Relaxed structures from a DFT study of these cases:
- HfCl4 adsorbed on a full inhibitor layer of hexanethiol (bound by HexSH + OH* → C6H13S* + H2O; 4.2 per nm²) on amorphous HfO2 with 6.7 OH per nm²
- the reaction [C6H13S]* + HfCl4 → Cl* + [C6H13S]HfCl3 at a full inhibitor layer of hexanethiol (bound by HexSH + OH* → C6H13S* + H2O; 4.2 per nm²) on amorphous HfO2 with 6.7 OH per nm²
- the reaction O-H* + HfCl4 → O-HfCl3* + HCl at a full inhibitor layer of hexanethiol (bound by HexSH + OH* → C6H13S* + H2O; 4.2 per nm²) on amorphous HfO2 with 6.7 OH per nm²
- HfCl4 adsorbed on a full inhibitor layer of hexanethiol (bound by HexSH + OH* → C6H13S* + H2O; 4.2 per nm²), less one molecule per cell, on amorphous HfO2 with 6.7 OH per nm²
- the reaction O-H* + HfCl4 → O-HfCl3* + HCl at a full inhibitor layer of hexanethiol (bound by HexSH + OH* → C6H13S* + H2O; 4.2 per nm²), less one molecule per cell, on amorphous HfO2 with 6.7 OH per nm²
- the reaction HfCl4 → HfCl3* + Cl* at a full inhibitor layer of hexanethiol (bound by HexSH + OH* → C6H13S* + H2O; 4.2 per nm²), less one molecule per cell, on amorphous HfO2 with 6.7 OH per nm²
- the reaction [C6H13S]* + HfCl4 → Cl* + [C6H13S]HfCl3 at a full inhibitor layer of hexanethiol (bound by HexSH + OH* → C6H13S* + H2O; 4.2 per nm²), less one molecule per cell, on amorphous HfO2 with 6.7 OH per nm²

They can include metastable forms and reference structures, such as a clean host or a free molecule. Learned potentials proposed many of the starting structures, and made any amorphous part.

A slab (C30Cl3H73Hf29O58S5), relaxed in r2SCAN+rVV10 with the first 49 atoms held:
198
Lattice="11.0452 0 0 -0.3012 10.8186 0 0 0 35" pbc="T T F"
H 3.936 6.808 6
O 4.147 7.473 6.655
H 0.503 1.544 7.021
H 2.618 3.776 7.005
O 1.034 0.885 7.479
O 1.971 3.436 7.627
H 6.892 8.544 7.691
O 1.544 9.102 7.869
O 9.528 8.735 8.066
Hf 3.057 7.979 8.209
H 4.377 10.627 8.22
O 2.018 6.307 8.3
O 4.565 9.685 8.311
O 6.901 8.257 8.61
Hf -0.088 9.996 8.559
O 10.165 4.413 8.75
Hf 2.333 1.742 8.914
O 4.261 1.958 8.916
Hf 1.026 4.792 8.981
H 6.879 6.044 8.958
O 9.872 0.572 9.287
O 6.962 5.309 9.578
O 7.571 2.533 9.751
Hf 8.725 8.243 9.782
O 1.72 0.124 9.932
Hf 5.617 9.168 10.042
O 1.548 3.061 10.13
Hf 8.717 4.309 10.109
O 3.958 7.954 10.117
Hf 5.618 2.347 10.356
O 9.403 6.454 10.389
O 10.53 9.066 10.431
O 5.564 0.263 10.567
Hf 8.797 1.012 10.78
O 7.66 9.826 10.836
O 0.983 5.385 10.872
O 5.046 4.194 10.951
O 6.887 7.56 10.973
O 9.74 2.813 11.216
Hf 6.206 5.764 11.69
O 1.466 8.172 11.661
Hf 0.733 10.249 11.7
Hf -0.152 6.857 11.828
Hf 0.517 3.438 11.92
O 7.726 4.499 11.956
O 4.279 2.079 12.061
O 6.846 1.814 12.203
Hf 3.387 7.977 12.179
O 5.192 9.052 12.168
O 10.002 0.2 12.247
O 1.028 1.519 12.368
O 4.178 6.132 12.369
O 10.294 5.035 12.604
O 2.81 10.188 12.564
Hf 5.15 0.298 12.663
Hf 3.951 3.929 12.775
O 9.394 8.105 12.795
Hf 7.374 8.726 12.76
O 2.023 4.176 13.194
O 6.736 6.904 13.469
O 6.678 10.475 13.53
Hf 7.518 3.114 13.569
O 5.774 4.331 13.562
O 0.44 9.913 13.716
O 0.398 6.866 13.936
Hf 10.836 1.077 14.014
O 8.882 1.731 14.245
O -0.002 3.168 14.297
O 3.022 8.098 14.253
O 4.448 0.135 14.605
O 3.792 2.847 14.627
H 5.794 4.705 14.58
O 8.276 4.748 14.623
Hf 10.218 5.129 14.592
Hf 10.138 8.593 14.751
Hf 2.241 10.097 14.752
O 7.921 8.789 14.882
O 6.501 1.95 14.961
O 1.621 1.204 15.071
Hf 7.961 0.171 15.179
Hf 1.908 3.348 15.236
Hf 7.403 6.623 15.318
Hf 1.907 6.892 15.418
O 9.643 10.536 15.381
O 3.227 5.278 15.602
O 9.411 6.824 15.554
O 6.079 5.134 15.793
O 0.939 8.647 15.833
Hf 4.809 1.633 15.923
O 0.716 5.194 15.919
Hf 4.671 5.188 17.12
S 3.129 10.508 17.183
O 4.217 3.107 17.254
O 1.71 3.283 17.264
Cl 9.483 3.713 17.337
S 6.012 7.585 17.329
S 6.891 0.842 17.38
H 1.224 0.612 17.465
H 3.245 3.053 17.517
Hf 0.536 4.691 18.009
S 2.642 6.516 17.979
H 8.319 7.787 17.981
C 1.563 10.813 18.098
H 7.789 6.115 18.153
H 1.104 9.826 18.187
C 7.511 7.157 18.353
Cl 10.617 6.907 18.452
H 7.156 9.845 18.824
H 5.449 10.269 18.932
C 6.462 10.677 18.91
H 3.382 8.453 19.116
H 2.393 1.684 19.291
C 2.064 0.654 19.448
S 5.608 4.691 19.367
C 2.699 7.652 19.411
H 1.689 8.05 19.497
H 10.962 0.834 19.618
H 4.626 2.528 19.706
H 3.406 3.789 19.829
C 7.318 7.347 19.862
H 2.86 0.145 20.004
C 7.062 0.71 20.137
H 6.528 1.663 20.072
C 4.426 3.52 20.118
H 6.26 7.206 20.098
H 7.57 8.375 20.131
H 8.127 0.965 20.158
H 8.177 5.401 20.222
C 0.776 0.641 20.275
Cl 0.666 4.136 20.314
H 0.23 9.303 20.393
H 4.174 6.602 20.56
C 8.142 6.377 20.715
C 3.145 6.954 20.683
H 9.178 6.717 20.79
H 2.527 6.066 20.851
H 0.797 1.474 20.982
C 0.275 10.173 21.061
H 9.185 10.187 21.307
H 6.829 9.803 21.436
H 5.281 10.618 21.408
C 6.365 10.796 21.417
C 4.528 3.502 21.633
H 3.492 8.848 21.673
H 1.156 10.029 21.698
H 3.939 1.445 21.791
H 2.607 2.579 21.87
H 5.571 3.344 21.928
C 3.042 7.871 21.898
C 10.08 10.189 21.941
H 4.242 4.481 22.033
H 6.491 5.886 21.979
C 7.537 6.197 22.1
H 1.988 8.062 22.12
C 3.635 2.412 22.212
H 8.325 4.222 22.364
H 10.045 8.064 22.39
H 10.356 0.314 22.498
H 7.518 7.157 22.635
C 7.052 0.72 22.689
H 8.133 0.894 22.692
H 6.587 1.712 22.695
C 8.266 5.154 22.938
H 4.803 7.202 22.929
C 10.029 9.021 22.916
H 9.303 5.471 23.099
C 3.726 7.275 23.121
H 3.374 6.247 23.269
H 9.127 9.05 23.532
H -0.154 9.044 23.589
H 2.921 0.292 23.658
C 3.654 2.31 23.729
H 6.758 9.769 23.911
H 1.692 1.482 24.025
H 5.268 10.683 23.988
C 6.358 10.79 23.955
H 4.678 2.115 24.071
H 6.556 4.552 24.128
C 2.732 1.205 24.237
H 3.362 3.268 24.174
H 3.738 9.122 24.218
C 7.585 4.893 24.275
C 3.494 8.07 24.399
H 2.428 8.044 24.654
H 8.111 4.128 24.85
H 7.547 5.8 24.883
C 7.149 0.664 25.219
H 8.239 0.756 25.209
H 6.739 1.674 25.298
H 5.391 7.611 25.333
C 4.324 7.552 25.564
C 2.907 0.915 25.719
H 4.094 6.504 25.777
H 3.927 0.58 25.929
H 2.223 0.137 26.063
H 6.867 0.116 26.119
H 2.727 1.81 26.319
H 4.147 8.128 26.475

A slab (C30Cl4H74Hf29O58S5), relaxed in r2SCAN+rVV10 with the first 49 atoms held:
200
Lattice="11.0452 0 0 -0.3012 10.8186 0 0 0 35" pbc="T T F"
H 3.936 6.808 6
O 4.147 7.473 6.655
H 0.503 1.544 7.021
H 2.618 3.776 7.005
O 1.034 0.885 7.479
O 1.971 3.436 7.627
H 6.892 8.544 7.691
O 1.544 9.102 7.869
O 9.528 8.735 8.066
Hf 3.057 7.979 8.209
H 4.377 10.627 8.22
O 2.018 6.307 8.3
O 4.565 9.685 8.311
O 6.901 8.257 8.61
Hf -0.088 9.996 8.559
O 10.165 4.413 8.75
Hf 2.333 1.742 8.914
O 4.261 1.958 8.916
Hf 1.026 4.792 8.981
H 6.879 6.044 8.958
O 9.872 0.572 9.287
O 6.962 5.309 9.578
O 7.571 2.533 9.751
Hf 8.725 8.243 9.782
O 1.72 0.124 9.932
Hf 5.617 9.168 10.042
O 1.548 3.061 10.13
Hf 8.717 4.309 10.109
O 3.958 7.954 10.117
Hf 5.618 2.347 10.356
O 9.403 6.454 10.389
O 10.53 9.066 10.431
O 5.564 0.263 10.567
Hf 8.797 1.012 10.78
O 7.66 9.826 10.836
O 0.983 5.385 10.872
O 5.046 4.194 10.951
O 6.887 7.56 10.973
O 9.74 2.813 11.216
Hf 6.206 5.764 11.69
O 1.466 8.172 11.661
Hf 0.733 10.249 11.7
Hf -0.152 6.857 11.828
Hf 0.517 3.438 11.92
O 7.726 4.499 11.956
O 4.279 2.079 12.061
O 6.846 1.814 12.203
Hf 3.387 7.977 12.179
O 5.192 9.052 12.168
O 9.999 0.207 12.254
O 1.02 1.526 12.369
O 4.16 6.14 12.365
O 10.27 5.04 12.598
O 2.809 10.191 12.576
Hf 5.171 0.312 12.677
Hf 7.38 8.7 12.75
Hf 3.966 3.929 12.763
O 9.414 8.124 12.819
O 2.01 4.13 13.253
O 5.744 4.349 13.521
O 6.814 6.889 13.454
O 6.695 10.448 13.497
Hf 7.409 3.163 13.58
O 0.444 9.921 13.719
O 0.419 6.819 13.931
Hf 10.814 1.101 14.008
O 8.874 1.801 14.241
O -0.022 3.195 14.314
O 3.008 8.099 14.268
O 4.447 0.176 14.609
O 3.812 2.862 14.608
Hf 10.17 5.122 14.575
O 8.2 4.792 14.712
H 5.488 5.233 14.694
Hf 2.26 10.122 14.737
Hf 10.13 8.631 14.765
O 6.479 1.86 14.92
O 7.869 8.754 14.947
Hf 7.936 0.226 15.13
O 1.639 1.206 15.056
Hf 1.919 3.323 15.251
O 9.617 10.551 15.344
Hf 7.426 6.699 15.379
Hf 1.857 6.916 15.394
O 5.599 5.766 15.546
O 3.042 5.218 15.633
O 9.464 6.85 15.559
O 0.911 8.652 15.846
Hf 4.755 1.693 15.976
O 0.561 5.227 16.066
H 6.664 3.478 16.832
O 5.704 3.403 16.897
O 3.255 2.963 16.987
Hf 4.456 5.016 17.12
S 3.226 10.444 17.177
S 6.941 0.672 17.357
Cl 0.385 2.807 17.454
H 1.442 0.707 17.649
Cl 8.72 4.602 17.628
S 6.105 7.02 17.785
H 2.96 2.79 17.894
S 2.387 6.453 18.034
Hf -0.035 5.271 18.063
C 2.067 0.018 18.208
H 1.192 9.912 18.307
H 7.244 9.423 18.415
Cl 10.321 7.505 18.593
C 6.864 10.377 18.778
H 2.076 8.529 19.106
H 5.863 10.203 19.184
H 5.887 2.462 19.297
H 7.828 7.547 19.336
H 3.725 7.915 19.312
H 9.107 0.256 19.397
H 3.036 1.526 19.406
H 7.385 5.863 19.442
C 6.976 6.87 19.395
C 2.666 7.66 19.383
H 6.727 3.987 19.459
C 2.466 0.597 19.553
S 4.333 4.292 19.573
C 8.093 0.188 19.808
H 0.514 1.454 19.914
C 5.911 3.393 19.87
H 7.773 1.215 20.01
H 2.862 10.735 20.059
Cl 0.12 4.501 20.281
C 1.279 0.899 20.468
H 5.244 6.535 20.62
C 6.146 7.151 20.635
H 1.21 6.85 20.699
C 2.255 7.152 20.747
H 5.835 8.2 20.657
H 0.511 10.776 20.787
H 8.162 9.19 20.892
H 2.83 6.259 21.01
C 7.788 10.198 21.098
H 5.655 1.017 21.284
H 2.195 2.641 21.287
C 6.161 3.101 21.344
H 6.752 10.077 21.437
H 7.235 2.923 21.486
H 1.944 9.158 21.48
C 1.73 1.723 21.668
H 4.314 2.077 21.66
H 7.936 7.362 21.816
C 2.407 8.225 21.823
C 5.374 1.909 21.861
H 5.916 3.987 21.936
H 7.244 5.762 21.862
C 6.982 6.827 21.877
H 3.469 8.446 21.985
H 9.664 10.78 21.975
H 2.521 1.176 22.192
H 10.816 2.476 22.15
C 8.601 10.806 22.231
H 8.646 1.049 22.344
H -0.054 6.953 22.317
C 0.654 2.099 22.674
H 4.417 6.162 22.829
H -0.191 8.644 22.764
H 1.42 4.071 23.135
C 0.236 7.682 23.08
C 1.756 7.806 23.141
H 0.33 1.208 23.218
C 6.298 7.164 23.199
H 5.899 8.185 23.152
H 4.979 10.335 23.243
C 5.581 1.642 23.346
H 8.582 9.016 23.413
H 2.177 6.847 23.465
C 8.36 10.079 23.548
H 3.835 0.414 23.644
H 6.656 1.587 23.563
C 5.186 6.205 23.608
C 1.155 3.148 23.659
H 5.599 5.194 23.683
C 4.912 0.362 23.837
H 7.292 10.131 23.785
H 5.201 2.494 23.924
H 2.019 8.533 23.919
H 7.049 7.177 23.998
H 2.049 2.798 24.183
H 0.401 3.393 24.411
H 9.605 7.145 24.363
C 10.69 7.259 24.418
H 10.239 10.484 24.557
H 0.062 6.3 24.735
C 9.167 10.622 24.717
H 9.291 0.874 24.856
C 4.563 6.594 24.942
H 4.142 7.601 24.897
H 3.762 5.912 25.231
H -0.136 7.992 25.199
C 5.151 0.099 25.317
H 6.219 0.017 25.535
H 4.371 9.994 25.647
H 8.906 10.115 25.648
H 5.315 6.586 25.736
H 4.756 0.916 25.925

A slab (C30H74Hf28O58S5), relaxed in r2SCAN+rVV10 with the first 49 atoms held:
195
Lattice="11.0452 0 0 -0.3012 10.8186 0 0 0 35" pbc="T T F"
H 3.936 6.808 6
O 4.147 7.473 6.655
H 0.503 1.544 7.021
H 2.618 3.776 7.005
O 1.034 0.885 7.479
O 1.971 3.436 7.627
H 6.892 8.544 7.691
O 1.544 9.102 7.869
O 9.528 8.735 8.066
Hf 3.057 7.979 8.209
H 4.377 10.627 8.22
O 2.018 6.307 8.3
O 4.565 9.685 8.311
O 6.901 8.257 8.61
Hf -0.088 9.996 8.559
O 10.165 4.413 8.75
Hf 2.333 1.742 8.914
O 4.261 1.958 8.916
Hf 1.026 4.792 8.981
H 6.879 6.044 8.958
O 9.872 0.572 9.287
O 6.962 5.309 9.578
O 7.571 2.533 9.751
Hf 8.725 8.243 9.782
O 1.72 0.124 9.932
Hf 5.617 9.168 10.042
O 1.548 3.061 10.13
Hf 8.717 4.309 10.109
O 3.958 7.954 10.117
Hf 5.618 2.347 10.356
O 9.403 6.454 10.389
O 10.53 9.066 10.431
O 5.564 0.263 10.567
Hf 8.797 1.012 10.78
O 7.66 9.826 10.836
O 0.983 5.385 10.872
O 5.046 4.194 10.951
O 6.887 7.56 10.973
O 9.74 2.813 11.216
Hf 6.206 5.764 11.69
O 1.466 8.172 11.661
Hf 0.733 10.249 11.7
Hf -0.152 6.857 11.828
Hf 0.517 3.438 11.92
O 7.726 4.499 11.956
O 4.279 2.079 12.061
O 6.846 1.814 12.203
Hf 3.387 7.977 12.179
O 5.192 9.052 12.168
O 9.976 0.194 12.254
O 1.009 1.506 12.353
O 4.182 6.152 12.363
O 10.278 5.041 12.611
O 2.801 10.185 12.594
Hf 5.138 0.314 12.687
Hf 7.373 8.697 12.743
Hf 4.038 3.962 12.798
O 9.395 8.116 12.805
O 2.05 4.133 13.179
O 6.804 6.859 13.413
O 6.679 10.439 13.515
Hf 7.4 3.174 13.583
O 5.787 4.374 13.61
O 0.428 9.912 13.717
O 0.389 6.848 13.924
Hf 10.778 1.079 13.986
O -0.03 3.159 14.23
O 8.851 1.792 14.295
O 3.02 8.072 14.275
O 3.814 2.796 14.549
O 4.426 0.127 14.649
Hf 10.263 5.136 14.598
O 8.266 4.732 14.836
Hf 10.126 8.602 14.752
Hf 2.212 10.094 14.763
O 7.865 8.689 14.936
O 6.468 1.861 14.957
Hf 7.885 0.227 15.145
O 1.572 1.222 15.051
Hf 1.928 3.352 15.101
H 4.819 7.072 15.093
Hf 7.466 6.631 15.301
O 9.576 10.524 15.335
O 3.28 5.27 15.376
Hf 1.888 6.825 15.408
O 9.498 6.826 15.621
O 5.393 6.772 15.818
O 0.895 8.618 15.824
O 0.8 5.014 15.86
Hf 4.694 1.703 15.964
H 6.575 3.472 16.761
O 3.109 3.044 16.906
O 5.619 3.432 16.865
Hf 4.5 5.172 16.974
H 0.68 1.08 17.236
S 3.112 10.607 17.194
S 6.802 0.474 17.423
H 8.774 4.426 17.382
H 0.12 10.214 17.606
S 3.002 7.206 17.724
H 5.642 9.052 17.666
S 6.99 5.993 17.783
H 2.884 3.123 17.852
C 0.745 0.346 18.041
C 8.216 4.717 18.276
H 7.301 9.202 18.279
C 6.314 9.672 18.264
H 0.743 7.457 18.436
C 2.193 0.233 18.485
H 7.67 3.838 18.631
H 9.871 0.981 18.753
H 1.335 5.821 18.797
C 1.581 6.883 18.844
H 2.531 1.175 18.919
H 9.508 6.236 19.049
C 10.856 0.749 19.18
H 2.009 10.287 19.256
H 4.896 2.37 19.369
S 3.866 4.596 19.391
H 10.032 4.599 19.403
C 9.149 5.25 19.356
H 0.172 1.678 19.645
H 4.754 10.227 19.623
C 5.775 9.832 19.676
H 9.986 9.587 19.795
H 5.202 7.762 19.874
C 4.906 3.23 20.049
H 5.933 3.596 20.093
H 6.375 10.574 20.217
C 1.884 7.296 20.275
H 2.031 8.381 20.327
C 10.372 10.506 20.259
H 6.817 8.118 20.447
C 5.79 8.505 20.426
H 7.447 5.644 20.617
H 2.822 6.829 20.587
H 2.429 2.49 20.729
C 8.485 5.305 20.731
H 0.293 10.239 20.706
H 8.111 3.173 20.807
H 8.774 0.441 20.918
H 3.369 1.026 20.995
H -0.161 7.392 20.963
H 0.57 5.796 21.06
C 0.768 6.864 21.216
C 9.727 0.134 21.366
C 3.138 2.01 21.416
C 4.426 2.825 21.441
H 8.98 6.053 21.359
C 8.518 3.963 21.453
H 9.565 3.684 21.637
H 10.136 1.033 21.843
H 4.223 8.962 21.834
H 5.213 2.233 21.925
C 5.265 8.615 21.851
H 4.299 3.731 22.043
H 8.737 8.985 21.966
H 4.769 6.535 22.062
H 5.835 9.381 22.394
C 9.184 9.877 22.415
H 0.997 3.379 22.475
H 6.713 4.237 22.583
H 6.385 6.942 22.596
C 5.346 7.293 22.606
H 1.735 1.011 22.703
C 1.106 7.088 22.682
C 2.457 1.836 22.77
C 7.759 3.97 22.773
H 7.436 1.827 22.874
H 2.046 6.571 22.91
H 1.294 8.155 22.862
H 10.123 9.573 22.885
H 8.513 10.224 23.204
C 1.713 3.078 23.251
H 2.409 3.918 23.358
H 8.162 4.763 23.414
H 10.864 5.535 23.41
H 10.131 7.127 23.423
H 3.195 1.532 23.523
C 7.831 2.634 23.498
C 0.02 6.591 23.628
H 8.866 2.378 23.742
C 4.857 7.398 24.044
H 3.824 7.754 24.082
H 7.261 2.646 24.429
H 0.271 2.016 24.468
C 0.981 2.842 24.565
H 4.896 6.433 24.555
H 5.468 8.102 24.614
H 0.427 3.724 24.888
C 0.4 6.754 25.092
H 1.319 6.208 25.319
H 0.575 7.806 25.336
H 1.682 2.578 25.361
H 10.664 6.384 25.758

A slab (C30H74Hf28O58S5), relaxed in r2SCAN+rVV10 with the first 49 atoms held:
195
Lattice="11.0452 0 0 -0.3012 10.8186 0 0 0 35" pbc="T T F"
H 3.936 6.808 6
O 4.147 7.473 6.655
H 0.503 1.544 7.021
H 2.618 3.776 7.005
O 1.034 0.885 7.479
O 1.971 3.436 7.627
H 6.892 8.544 7.691
O 1.544 9.102 7.869
O 9.528 8.735 8.066
Hf 3.057 7.979 8.209
H 4.377 10.627 8.22
O 2.018 6.307 8.3
O 4.565 9.685 8.311
O 6.901 8.257 8.61
Hf -0.088 9.996 8.559
O 10.165 4.413 8.75
Hf 2.333 1.742 8.914
O 4.261 1.958 8.916
Hf 1.026 4.792 8.981
H 6.879 6.044 8.958
O 9.872 0.572 9.287
O 6.962 5.309 9.578
O 7.571 2.533 9.751
Hf 8.725 8.243 9.782
O 1.72 0.124 9.932
Hf 5.617 9.168 10.042
O 1.548 3.061 10.13
Hf 8.717 4.309 10.109
O 3.958 7.954 10.117
Hf 5.618 2.347 10.356
O 9.403 6.454 10.389
O 10.53 9.066 10.431
O 5.564 0.263 10.567
Hf 8.797 1.012 10.78
O 7.66 9.826 10.836
O 0.983 5.385 10.872
O 5.046 4.194 10.951
O 6.887 7.56 10.973
O 9.74 2.813 11.216
Hf 6.206 5.764 11.69
O 1.466 8.172 11.661
Hf 0.733 10.249 11.7
Hf -0.152 6.857 11.828
Hf 0.517 3.438 11.92
O 7.726 4.499 11.956
O 4.279 2.079 12.061
O 6.846 1.814 12.203
Hf 3.387 7.977 12.179
O 5.192 9.052 12.168
O 9.967 0.188 12.254
O 1.001 1.502 12.343
O 4.182 6.154 12.359
O 10.274 5.041 12.61
O 2.798 10.186 12.597
Hf 5.128 0.314 12.691
Hf 7.371 8.702 12.744
Hf 4.031 3.963 12.796
O 9.393 8.113 12.805
O 2.045 4.148 13.174
O 6.809 6.863 13.418
O 6.667 10.438 13.531
Hf 7.389 3.177 13.586
O 5.782 4.384 13.609
O 0.42 9.903 13.709
O 0.395 6.844 13.919
Hf 10.764 1.074 13.976
O -0.036 3.15 14.227
O 8.84 1.794 14.292
O 3.041 8.068 14.284
O 3.798 2.78 14.519
Hf 10.267 5.125 14.593
O 4.416 0.125 14.659
Hf 10.124 8.608 14.746
O 8.267 4.733 14.842
Hf 2.2 10.102 14.769
O 7.878 8.691 14.934
O 1.568 1.196 15.013
O 6.46 1.881 14.98
Hf 1.928 3.326 15.103
Hf 7.873 0.242 15.155
H 4.848 7.285 15.166
Hf 7.486 6.646 15.303
O 9.571 10.53 15.336
O 3.322 5.28 15.408
Hf 1.891 6.824 15.396
O 9.511 6.825 15.618
O 0.819 5.012 15.841
O 0.9 8.614 15.811
O 5.427 6.932 15.866
Hf 4.651 1.706 15.976
H 6.472 3.528 16.594
O 5.529 3.507 16.794
O 2.964 2.857 16.874
Hf 4.554 5.318 16.961
H 0.737 1.258 17.119
S 3.044 10.634 17.235
S 6.787 0.503 17.435
H 9.097 4.811 17.673
H 5.596 9.102 17.699
H 2.918 3.275 17.768
S 7.043 6.019 17.812
S 2.938 7.171 17.768
H -0.089 10.613 17.901
C 0.74 0.737 18.074
H 0.795 8.714 18.108
H 7.787 3.729 18.169
C 8.234 4.714 18.336
H 0.789 6.146 18.259
C 6.247 9.725 18.314
H 7.222 9.238 18.393
C 2.179 0.481 18.489
H 10.051 1.826 18.728
H 2.616 1.416 18.835
C 1.448 6.827 18.805
C 0.006 1.586 19.114
H 4.439 2.13 19.059
H 9.838 7.372 19.104
C 0.795 8.179 19.058
H 0.536 2.544 19.222
S 3.804 4.48 19.257
H 9.933 9.092 19.337
H 1.933 10.598 19.32
H 5.811 3.153 19.405
H 4.862 7.926 19.65
C 10.42 8.149 19.612
H 4.684 10.489 19.552
C 4.774 2.973 19.672
H 1.789 6.321 19.709
H 1.44 8.742 19.74
C 5.621 9.936 19.682
C 8.677 4.853 19.788
H 9.579 4.242 19.911
H 8.982 5.884 19.973
H 6.276 10.561 20.303
H 10.273 0.047 20.4
C 5.328 8.605 20.371
C 10.901 0.941 20.488
H 7.427 3.369 20.708
H 6.706 4.972 20.663
H 6.265 8.127 20.675
C 7.65 4.436 20.831
H 0.828 0.598 20.86
H 2.484 2.692 21.028
H 9.342 2.268 21.115
C 10.343 8.003 21.127
H 3.172 1.081 21.187
C 4.635 2.647 21.151
H 3.463 9.213 21.237
H 8.251 7.532 21.284
H 8.6 9.24 21.322
H 5.398 1.906 21.422
H 10.686 7.007 21.439
C 10.285 1.88 21.514
C 3.261 2.113 21.545
H 3.749 6.7 21.474
H 10.945 2.747 21.644
H -0.001 8.718 21.578
C 4.401 8.747 21.57
H 4.865 3.55 21.721
C 8.953 8.267 21.688
C 4.084 7.413 22.238
C 8.141 4.686 22.253
H 4.835 9.436 22.307
H 9.165 4.305 22.358
H 8.202 5.764 22.427
H 5.008 6.992 22.655
H 9.294 0.412 22.762
C 10.025 1.218 22.86
H 2.088 7.91 22.921
C 2.999 2.163 23.047
H 1.836 3.968 23.046
H 7.223 2.976 23.177
H 6.239 4.424 23.224
C 8.915 8.248 23.21
H 10.941 0.784 23.271
H 2.143 1.523 23.291
C 7.267 4.061 23.332
H 3.544 4.237 23.305
C 3.032 7.538 23.331
H 3.858 1.741 23.584
H 9.637 1.93 23.591
C 2.715 3.57 23.566
H 9.279 7.295 23.601
H 7.904 8.403 23.592
H 9.553 9.033 23.623
H 2.828 6.577 23.806
H 3.349 8.236 24.11
C 7.769 4.368 24.736
H 8.797 4.022 24.871
H 7.759 5.444 24.926
C 2.482 3.602 25.07
H 1.644 2.959 25.348
H 2.261 4.611 25.424
H 7.152 3.89 25.499
H 3.363 3.245 25.609
